Relaxed structures from a DFT study of a vacancy of Al in AlN (P63mc)

They can include metastable forms and reference structures, such as a clean host or a free molecule. Learned potentials proposed many of the starting structures, and made any amorphous part.

A periodic cell (Al79N80, charge -1, net moment 2 μB), relaxed in HSE06:
159
Lattice="-12.4285 0 0 6.2142 -5.3817 9.9579 -1.5536 13.4542 0" pbc="T T T"
Al -12.475 1.792 0.035
Al -9.279 1.81 0.038
Al -10.878 4.476 0.002
Al -12.436 7.171 0.002
Al -9.323 7.167 -0.001
Al -10.899 9.825 0.031
Al -7.774 9.869 0.001
Al -9.294 12.588 0.04
Al -6.214 12.559 0.006
N -7.756 -0.892 1.918
N -4.663 -0.896 1.906
N -1.559 -0.893 1.907
N -9.31 1.804 1.916
N -6.215 1.792 1.899
N -3.108 1.793 1.901
N -0.004 1.799 1.917
N -10.875 4.483 1.902
N -7.765 4.486 1.894
N -4.661 4.481 1.895
N -1.554 4.482 1.899
N -9.322 7.172 1.897
N -6.213 7.175 1.893
N -3.11 7.168 1.901
N 0 7.173 1.903
N -10.874 9.86 1.911
N -7.769 9.867 1.901
N -4.662 9.867 1.9
N -1.552 9.858 1.905
N -10.851 -0.882 2.125
Al -10.87 0.879 2.502
Al -7.769 0.896 2.509
Al -4.66 0.896 2.491
Al -1.551 0.887 2.496
Al -9.32 3.593 2.497
Al -6.215 3.586 2.484
Al -3.106 3.584 2.486
Al 0 3.587 2.498
Al -10.877 6.278 2.49
Al -7.767 6.279 2.482
Al -4.662 6.276 2.483
Al -1.554 6.278 2.486
Al -9.324 8.968 2.49
Al -6.212 8.971 2.481
Al -3.101 8.973 2.477
Al -0.007 8.975 2.495
Al -10.89 11.673 2.5
Al -7.765 11.66 2.497
Al -4.652 11.664 2.484
Al -1.52 11.678 2.454
N -9.286 -1.815 4.422
N -6.207 -1.793 4.394
N -3.112 -1.792 4.388
N -0.024 -1.809 4.401
N -7.767 0.899 4.404
N -4.661 0.898 4.393
N -1.554 0.9 4.399
N 1.555 0.94 4.423
N -9.319 3.598 4.391
N -6.215 3.584 4.379
N -3.106 3.587 4.386
N -0.003 3.598 4.398
N -7.767 6.277 4.376
N -4.663 6.274 4.384
N -1.553 6.277 4.386
N 1.553 6.277 4.387
N -9.319 8.962 4.383
N -6.216 8.968 4.384
N -3.11 8.964 4.38
N 0.001 8.966 4.397
Al 1.555 -0.896 4.896
Al -7.763 -0.901 4.991
Al -4.658 -0.899 4.981
Al -1.552 -0.902 4.975
Al -9.321 1.805 4.993
Al -6.214 1.795 4.985
Al -3.107 1.793 4.981
Al 0 1.802 4.988
Al -7.765 4.487 4.98
Al -4.663 4.478 4.967
Al -1.556 4.488 4.982
Al 1.556 4.488 4.987
Al -9.319 7.172 4.978
Al -6.221 7.172 4.969
Al -3.107 7.177 4.964
Al 0.001 7.174 4.981
Al -7.773 9.865 4.969
Al -4.657 9.867 4.962
Al -1.558 9.868 4.973
Al 1.559 9.86 4.986
N 1.554 -0.897 6.849
N -6.222 -3.59 6.862
N -3.103 -3.59 6.86
N -0.002 -3.595 6.88
N 3.106 -3.596 6.887
N -7.761 -0.897 6.891
N -4.661 -0.902 6.884
N -1.559 -0.895 6.881
N -6.211 1.791 6.883
N -3.111 1.794 6.882
N -0.006 1.801 6.889
N 3.114 1.799 6.89
N -7.76 4.476 6.861
N -4.664 4.476 6.86
N -1.559 4.486 6.884
N 1.557 4.487 6.886
N -9.325 7.181 6.86
N -6.218 7.172 6.866
N -3.107 7.178 6.86
N -0.002 7.17 6.88
Al 0.007 -1.791 7.444
Al 3.1 -1.794 7.449
Al 1.555 0.891 7.45
Al -4.673 6.279 7.419
Al -6.219 8.957 7.419
Al -6.215 -1.803 7.472
Al -3.106 -1.801 7.466
Al -7.767 0.897 7.473
Al -4.663 0.893 7.472
Al -1.555 0.897 7.466
Al -6.22 3.59 7.47
Al -3.115 3.589 7.471
Al 0.001 3.594 7.475
Al 3.118 3.597 7.486
Al -7.773 6.274 7.52
Al -1.559 6.283 7.469
Al 1.565 6.284 7.482
Al -3.11 8.967 7.46
Al -0.001 8.965 7.467
Al 3.107 8.959 7.471
N -4.657 -4.24 9.287
N -7.897 6.202 9.319
N -4.452 6.16 9.286
N -1.55 -4.48 9.368
N 1.547 -4.484 9.37
N 4.649 -4.485 9.37
N -6.222 -1.795 9.373
N -3.1 -1.788 9.369
N 0 -1.794 9.357
N 3.102 -1.797 9.362
N -4.664 0.889 9.372
N -1.554 0.898 9.368
N 1.548 0.888 9.36
N 4.658 0.89 9.373
N -6.22 3.573 9.368
N -3.111 3.577 9.372
N -0.005 3.592 9.373
N 3.097 3.56 9.379
N -1.556 6.284 9.371
N 1.526 6.286 9.376
Al 1.552 -0.9 9.948
Al 0.003 1.797 9.948
Al 0.006 -3.582 9.954
Al 3.103 -3.593 9.954
Al -1.546 -0.892 9.951
Al 4.653 -0.9 9.955
Al 3.101 1.787 9.955
Al 1.563 4.492 9.953
Al 4.657 4.519 9.954
Al 3.139 7.154 9.955

A periodic cell (Al79N80, charge -1, net moment 2 μB), relaxed in HSE06:
159
Lattice="-12.4285 0 0 6.2142 -5.3817 9.9579 -1.5536 13.4542 0" pbc="T T T"
Al -6.208 1.789 0.013
Al -3.104 1.791 0.002
Al -10.874 4.493 0.01
Al -7.766 4.496 0.015
Al -4.659 4.485 0.006
Al -1.552 4.483 0.002
Al -12.43 7.178 0.004
Al -9.318 7.178 0.009
Al -6.21 7.178 0.001
Al -10.872 9.864 0.002
Al -7.765 9.862 0
Al -9.315 12.55 0.008
N -10.876 -0.905 1.902
N -7.768 -0.906 1.908
N -4.667 -0.899 1.883
N -1.548 -0.899 1.881
N -9.32 1.794 1.87
N -6.207 1.794 1.912
N -3.106 1.788 1.906
N -0.004 1.795 1.903
N -10.88 4.491 1.911
N -7.76 4.49 1.912
N -4.657 4.481 1.904
N -1.556 4.484 1.903
N -9.317 7.177 1.908
N -6.206 7.167 1.883
N -3.11 7.166 1.881
N -0.005 7.177 1.906
N -10.875 9.86 1.901
N -7.77 9.871 1.881
N -4.663 9.862 1.887
N -1.552 9.868 1.881
Al -3.119 8.969 2.44
Al -4.664 11.647 2.44
Al -10.867 0.899 2.465
Al -7.774 0.897 2.47
Al -4.661 0.887 2.493
Al -1.551 0.889 2.487
Al -9.319 3.582 2.471
Al -6.213 3.588 2.494
Al -3.108 3.583 2.493
Al -0.001 3.588 2.488
Al -10.873 6.284 2.496
Al -7.756 6.287 2.507
Al -4.665 6.28 2.491
Al -1.56 6.28 2.492
Al -9.309 8.974 2.503
Al -6.218 8.965 2.541
Al -0.004 8.973 2.491
Al -7.767 11.65 2.492
Al -10.875 11.655 2.488
Al -1.555 11.657 2.482
N -3.102 -1.55 4.308
N -6.342 8.893 4.341
N -2.898 8.85 4.308
N -9.327 -1.794 4.391
N -6.224 -1.795 4.391
N 0.005 -1.79 4.389
N -7.772 0.893 4.383
N -4.667 0.895 4.394
N -1.545 0.902 4.39
N 1.555 0.897 4.378
N -9.326 3.578 4.381
N -6.216 3.58 4.394
N -3.109 3.58 4.393
N 0.001 3.589 4.389
N -7.777 6.251 4.4
N -4.665 6.264 4.389
N -1.556 6.267 4.393
N 1.55 6.283 4.394
N -9.347 8.976 4.397
N -0.001 8.974 4.393
Al -7.771 -0.903 4.975
Al -4.706 -0.899 5.014
Al -1.51 -0.882 5.017
Al 1.56 -0.891 4.976
Al -9.321 1.791 4.97
Al -6.221 1.791 4.976
Al -3.109 1.784 4.981
Al 0.008 1.798 4.972
Al -7.773 4.477 4.976
Al -4.667 4.48 4.981
Al -1.555 4.475 4.979
Al 1.558 4.487 4.97
Al -3.13 7.134 5.01
Al -9.311 7.183 4.974
Al -6.216 7.21 4.975
Al -0.005 7.178 4.98
Al -7.734 9.844 4.976
Al -1.525 9.897 5.019
Al 1.555 9.868 4.985
N -6.218 -3.585 6.886
N 0.013 -3.584 6.897
N 3.106 -3.587 6.885
N -7.768 -0.899 6.88
N -4.663 -0.893 6.896
N -1.541 -0.887 6.895
N 1.553 -0.899 6.878
N -6.214 1.791 6.878
N -3.106 1.792 6.881
N 0.003 1.794 6.873
N 3.108 1.79 6.874
N -7.769 4.476 6.88
N -4.66 4.482 6.882
N -1.553 4.481 6.876
N 1.556 4.483 6.872
N -9.321 7.175 6.879
N -6.212 7.166 6.884
N -3.106 7.168 6.891
N 0 7.175 6.88
N -3.082 -3.574 7.105
Al -6.18 8.987 7.433
Al -6.21 -1.805 7.475
Al -3.101 -1.813 7.481
Al -0.001 -1.795 7.488
Al 3.108 -1.795 7.47
Al -7.766 0.893 7.465
Al -4.66 0.896 7.477
Al -1.551 0.901 7.476
Al 1.554 0.894 7.463
Al -6.214 3.586 7.465
Al -3.108 3.587 7.469
Al 0.002 3.587 7.461
Al 3.107 3.585 7.462
Al -7.76 6.282 7.456
Al -4.667 6.284 7.474
Al -1.555 6.277 7.469
Al 1.557 6.279 7.46
Al -3.121 8.981 7.479
Al 0.004 8.969 7.476
Al 3.117 8.973 7.463
N -4.684 -4.5 9.38
N -1.516 -4.506 9.401
N 1.561 -4.484 9.373
N 4.657 -4.483 9.367
N -6.214 -1.791 9.378
N -3.104 -1.751 9.403
N 0.002 -1.793 9.383
N 3.108 -1.794 9.372
N -4.663 0.907 9.377
N -1.55 0.906 9.37
N 1.554 0.892 9.358
N 4.663 0.895 9.365
N -6.213 3.586 9.366
N -3.107 3.586 9.366
N 0.002 3.585 9.355
N 3.106 3.583 9.363
N -7.769 6.273 9.359
N -4.659 6.274 9.376
N -1.55 6.271 9.362
N 1.553 6.276 9.363
Al -3.104 -3.588 9.874
Al 3.106 1.786 9.946
Al 1.548 4.48 9.948
Al 4.662 4.486 9.943
Al -0.004 7.174 9.948
Al 3.112 7.176 9.941
Al -6.211 -3.594 9.954
Al -6.217 7.176 9.952

A periodic cell (Al79N80, charge -2, net moment 1 μB), relaxed in HSE06:
159
Lattice="-12.4285 0 0 6.2142 -5.3817 9.9579 -1.5536 13.4542 0" pbc="T T T"
Al -12.477 1.79 0.035
Al -9.272 1.79 0.033
Al -10.876 4.471 0.001
Al -12.427 7.184 0
Al -9.321 7.166 0.002
Al -6.214 12.56 0.008
N -7.753 -0.893 1.911
N -4.66 -0.892 1.912
N -1.567 -0.891 1.912
N -9.312 1.801 1.915
N -6.213 1.793 1.898
N -3.107 1.796 1.9
N -0.008 1.802 1.917
N -10.875 4.48 1.902
N -7.763 4.482 1.891
N -4.66 4.48 1.887
N -1.555 4.483 1.895
N -9.32 7.164 1.901
N -6.211 7.172 1.888
N -3.109 7.165 1.894
N 0.001 7.171 1.902
N -10.873 9.856 1.906
N -7.766 9.864 1.901
N -4.661 9.866 1.901
N -1.554 9.857 1.906
N -10.874 -0.877 2.239
Al -10.874 0.889 2.517
Al -7.768 0.886 2.497
Al -4.66 0.897 2.49
Al -1.553 0.887 2.498
Al -9.318 3.589 2.494
Al -6.213 3.584 2.483
Al -3.107 3.587 2.486
Al -0.003 3.59 2.499
Al -10.876 6.278 2.489
Al -7.764 6.276 2.481
Al -4.661 6.275 2.48
Al -1.554 6.28 2.485
Al -9.328 8.97 2.478
Al -6.213 8.968 2.479
Al -3.1 8.97 2.475
Al 0.001 8.98 2.484
Al -10.891 11.672 2.469
Al -7.77 11.662 2.487
Al -4.657 11.663 2.487
Al -1.536 11.673 2.469
N -9.273 -1.822 4.415
N -6.204 -1.795 4.391
N -3.116 -1.794 4.391
N -0.047 -1.822 4.415
N -7.765 0.9 4.4
N -4.66 0.899 4.394
N -1.556 0.901 4.402
N 1.554 0.963 4.437
N -9.316 3.601 4.39
N -6.212 3.585 4.377
N -3.106 3.589 4.385
N -0.006 3.603 4.399
N -7.763 6.275 4.373
N -4.662 6.271 4.373
N -1.555 6.277 4.383
N 1.553 6.276 4.386
N -9.316 8.957 4.378
N -6.213 8.963 4.382
N -3.112 8.958 4.376
N 0 8.964 4.392
Al 1.554 -0.898 4.829
Al -7.762 -0.904 4.983
Al -4.66 -0.9 4.98
Al -1.559 -0.903 4.982
Al -9.316 1.81 4.996
Al -6.214 1.797 4.984
Al -3.108 1.798 4.986
Al -0.004 1.808 4.996
Al -7.761 4.489 4.983
Al -4.663 4.485 4.981
Al -1.56 4.492 4.989
Al 1.557 4.488 4.989
Al -9.315 7.171 4.976
Al -6.212 7.165 4.981
Al -3.113 7.172 4.976
Al 0 7.174 4.982
Al -7.771 9.862 4.963
Al -4.656 9.862 4.963
Al -1.561 9.859 4.976
Al 1.562 9.858 4.977
N 1.554 -0.896 6.825
N -6.219 -3.592 6.859
N -3.101 -3.591 6.859
N 0 -3.599 6.881
N 3.108 -3.599 6.882
N -7.758 -0.895 6.886
N -4.66 -0.903 6.885
N -1.562 -0.894 6.886
N -6.209 1.791 6.882
N -3.111 1.795 6.883
N -0.009 1.803 6.894
N 3.118 1.802 6.892
N -7.759 4.477 6.862
N -4.665 4.475 6.859
N -1.559 4.487 6.887
N 1.558 4.486 6.887
N -9.323 7.18 6.857
N -6.212 7.166 6.864
N -3.103 7.181 6.856
N 0 7.168 6.878
Al 0.012 -1.792 7.431
Al 3.097 -1.792 7.432
Al 1.556 0.887 7.437
Al -6.213 8.943 7.418
Al -6.214 -1.807 7.469
Al -3.106 -1.806 7.468
Al -7.763 0.898 7.472
Al -4.661 0.895 7.473
Al -1.558 0.899 7.471
Al -6.212 3.597 7.477
Al -3.121 3.598 7.489
Al -0.001 3.598 7.48
Al 3.123 3.601 7.491
Al -7.763 6.279 7.531
Al -4.663 6.278 7.53
Al -1.566 6.286 7.486
Al 1.566 6.285 7.485
Al -3.108 8.957 7.466
Al 0.001 8.961 7.466
Al 3.109 8.957 7.467
N -4.661 -4.232 9.283
N -4.5 6.198 9.32
N 4.502 6.2 9.321
N -1.54 -4.485 9.368
N 1.554 -4.481 9.369
N 4.648 -4.484 9.369
N -6.222 -1.797 9.371
N -3.099 -1.796 9.371
N 0.005 -1.798 9.35
N 3.104 -1.795 9.352
N -4.662 0.882 9.373
N -1.551 0.889 9.37
N 1.551 0.885 9.352
N 4.664 0.891 9.371
N -6.213 3.576 9.369
N -3.098 3.553 9.38
N 0.001 3.59 9.375
N 3.099 3.558 9.381
N -1.523 6.287 9.379
N 1.524 6.288 9.378
Al 0.004 -3.592 9.949
Al -1.543 -0.901 9.947
Al 1.553 -0.902 9.94
Al 4.654 -0.898 9.949
Al 0.004 1.795 9.943
Al 3.103 1.786 9.949
Al 3.104 -3.59 9.95
Al -4.667 4.527 9.951
Al -1.565 4.493 9.952
Al 1.566 4.495 9.952
Al 4.668 4.528 9.951
Al -3.129 7.15 9.956
Al 3.13 7.151 9.956
